Relaxed structures: P63/mmc Tm(0001) on Im-3m Ta(111)

7 cells of Tm(0001) on 4 of Ta(111), with [41-50] along [10-1]; the film is strained by −0.7% and −0.7% in the plane and +0.7% along its normal. The learned potential PET-MAD placed the film on the substrate, for up to three pairs of terminations. DFT then relaxed up to 6 Å on each side of the interface, with the rest of the substrate held and the rest of the film rigid, and the same atoms of each slab alone.

The interface (Ta52Tm35), relaxed in r2SCAN+rVV10:
87
Lattice="9.3169 0 0 -4.6585 8.0687 0 0 0 38.4" pbc="T T F"
Ta 0.004 0.003 6.844
Ta 4.663 0.003 6.844
Ta -2.325 4.038 6.844
Ta 2.334 4.038 6.844
Ta 2.335 1.345 7.587
Ta 6.994 1.345 7.587
Ta 0.006 5.379 7.587
Ta 4.665 5.379 7.587
Ta 0.008 2.689 8.33
Ta 4.666 2.689 8.33
Ta -2.321 6.723 8.33
Ta 2.337 6.723 8.33
Ta 0.004 0.003 9.441
Ta 4.662 0.003 9.441
Ta -2.325 4.037 9.441
Ta 2.333 4.037 9.441
Ta 2.332 1.346 10.341
Ta 6.99 1.346 10.341
Ta 0.002 5.38 10.341
Ta 4.661 5.38 10.341
Ta 0.001 2.69 11.302
Ta 4.66 2.69 11.302
Ta -2.328 6.725 11.302
Ta 2.33 6.725 11.302
Ta 0 0 12.258
Ta 4.659 0 12.258
Ta -2.329 4.034 12.258
Ta 2.329 4.034 12.258
Ta 2.308 1.365 13.197
Ta 6.968 1.357 13.215
Ta -0.011 5.385 13.214
Ta 4.63 5.384 13.198
Ta -0.018 2.691 14.149
Ta 4.632 2.71 14.146
Ta 2.3 6.737 14.149
Ta -2.365 6.742 14.17
Ta 4.621 0.015 15.043
Ta 9.287 0.005 15.044
Ta 6.973 4.052 15.037
Ta 2.299 4.05 15.064
Ta 2.284 1.35 16.133
Ta -0.042 5.406 16.149
Ta 4.635 5.397 16.135
Ta 6.951 1.363 16.215
Ta 0.047 2.708 17.043
Ta -2.364 6.741 17.034
Ta 2.271 6.67 17.045
Ta 4.571 2.764 17.066
Ta 9.167 0.018 17.69
Ta 4.699 0.103 17.688
Ta 7.011 3.936 17.681
Ta 2.286 4.054 17.748
Tm 2.198 0.815 19.354
Tm 5.147 5.556 19.358
Tm -0.43 5.73 19.369
Tm -0.657 2.349 20.008
Tm 5.244 2.304 20.025
Tm 2.338 7.434 20.013
Tm 2.315 4.029 20.585
Tm 3.706 0.182 22.441
Tm -1.749 4.724 22.451
Tm 4.933 7.171 22.455
Tm 6.949 1.338 22.876
Tm 1.02 2.408 22.902
Tm 4.336 3.76 22.908
Tm 1.516 5.941 22.901
Tm 1.629 0.574 25.477
Tm 4.956 1.727 25.477
Tm -1.033 2.88 25.477
Tm 2.294 4.032 25.477
Tm 5.622 5.185 25.477
Tm -0.368 6.338 25.477
Tm 2.96 7.49 25.477
Tm 3.63 0.185 28.394
Tm 6.958 1.338 28.394
Tm 0.968 2.49 28.394
Tm 4.296 3.643 28.394
Tm -1.694 4.796 28.394
Tm 1.634 5.949 28.394
Tm 4.961 7.101 28.394
Tm 1.641 0.568 31.195
Tm 4.969 1.721 31.195
Tm -1.021 2.873 31.195
Tm 2.307 4.026 31.195
Tm 5.634 5.179 31.195
Tm -0.355 6.331 31.195
Tm 2.972 7.484 31.195

The strained slab of P63/mmc Tm(0001) alone (Tm35), relaxed in r2SCAN+rVV10:
35
Lattice="9.3169 0 0 -4.6585 8.0687 0 0 0 25.6" pbc="T T F"
Tm 1.598 0.539 7.323
Tm 4.924 1.691 7.325
Tm -1.065 2.845 7.324
Tm 2.263 3.997 7.321
Tm 5.59 5.15 7.323
Tm -0.399 6.302 7.323
Tm 2.929 7.455 7.325
Tm 3.588 0.163 10.043
Tm 6.915 1.316 10.044
Tm 0.926 2.469 10.042
Tm 4.253 3.622 10.043
Tm -1.736 4.774 10.043
Tm 1.592 5.926 10.042
Tm 4.919 7.08 10.043
Tm 1.609 0.552 12.813
Tm 4.937 1.704 12.813
Tm -1.053 2.857 12.813
Tm 2.275 4.01 12.813
Tm 5.602 5.162 12.813
Tm -0.387 6.315 12.813
Tm 2.94 7.468 12.813
Tm 3.611 0.163 15.731
Tm 6.938 1.315 15.731
Tm 0.949 2.468 15.731
Tm 4.276 3.621 15.731
Tm -1.713 4.773 15.731
Tm 1.614 5.926 15.731
Tm 4.942 7.079 15.731
Tm 1.622 0.546 18.532
Tm 4.949 1.698 18.532
Tm -1.04 2.851 18.532
Tm 2.287 4.003 18.532
Tm 5.615 5.156 18.532
Tm -0.375 6.309 18.532
Tm 2.953 7.462 18.532
